Relaxed surfaces of Y2SeS2 (Immm)

Miller indices refer to the conventional cell with roughly a = 4.0 Å, b = 5.4 Å, c = 12.8 Å. A slab's termination, or an adsorbate's site, needn't be the most stable one. Unless it was free, the lattice is the bulk crystal's, which may come from another functional.

A (011) slab (6 S, 3 Se and 6 Y atoms), relaxed in r2SCAN+rVV10:
15
Lattice="4.0202 0 0 2.0101 6.8653 0 0 0 28.2091" pbc="T T F"
S 2.01 5.362 7.707
Y 4.02 3.897 8.569
Se 2.01 1.877 9.028
Y 4.02 0.051 9.899
S 4.02 5.272 10.782
S 4.02 0.861 12.55
Y 4.02 6.084 13.37
Se 2.01 4.201 14.105
Y 4.02 2.317 14.839
S 2.01 0.675 15.659
S 4.02 3.129 17.428
Y 2.01 1.485 18.311
Se 2.01 6.524 19.181
Y 4.02 4.504 19.64
S 2.01 3.039 20.503

A (010) slab (12 S, 6 Se and 12 Y atoms), relaxed in r2SCAN+rVV10:
30
Lattice="4.0202 0 0 0 12.6368 0 0 0 28.7255" pbc="T T F"
Se 2.01 0 7.304
S 2.01 3.746 7.622
S 2.01 8.891 7.622
Y 0 2.051 7.791
Y 0 10.585 7.791
Y 2.01 4.279 10.258
Se 0 6.318 10.329
Y 2.01 8.357 10.258
S 0 2.405 10.371
S 0 10.232 10.371
S 2.01 3.858 12.989
S 2.01 8.779 12.989
Se 2.01 0 13.056
Y 0 2.03 13.067
Y 0 10.607 13.067
S 0 2.461 15.737
Y 2.01 4.289 15.659
Se 0 6.318 15.669
Y 2.01 8.348 15.659
S 0 10.176 15.737
Se 2.01 0 18.396
S 2.01 3.914 18.354
S 2.01 8.723 18.354
Y 0 2.039 18.468
Y 0 10.598 18.468
Y 2.01 4.267 20.934
Y 2.01 8.37 20.934
S 0 2.573 21.104
S 0 10.064 21.104
Se 0 6.318 21.422

A (103) slab (10 S, 5 Se and 10 Y atoms), relaxed in r2SCAN+rVV10:
25
Lattice="5.3702 0 0 -2.6851 8.7343 0 0 0 27.4109" pbc="T T F"
S 0 4.062 7.368
Se 2.685 7.346 7.907
Y 0 1.461 7.963
Y 2.685 4.544 7.973
S 2.685 1.787 8.122
S 0 1.444 10.598
Y 2.685 7.423 10.706
Se 2.685 4.563 10.768
Y 2.685 1.713 10.864
S 0 7.75 11.053
S 2.685 7.364 13.464
Se 2.685 1.795 13.705
Y 2.685 4.662 13.653
Y 0 7.663 13.758
S 0 4.961 13.947
S 2.685 4.574 16.358
Y 2.685 1.878 16.547
Se 0 7.762 16.643
Y 0 4.902 16.705
S 0 2.147 16.813
S 2.685 1.803 19.289
Y 0 2.129 19.447
Y 0 7.781 19.438
Se 0 4.978 19.504
S 2.685 8.263 20.043
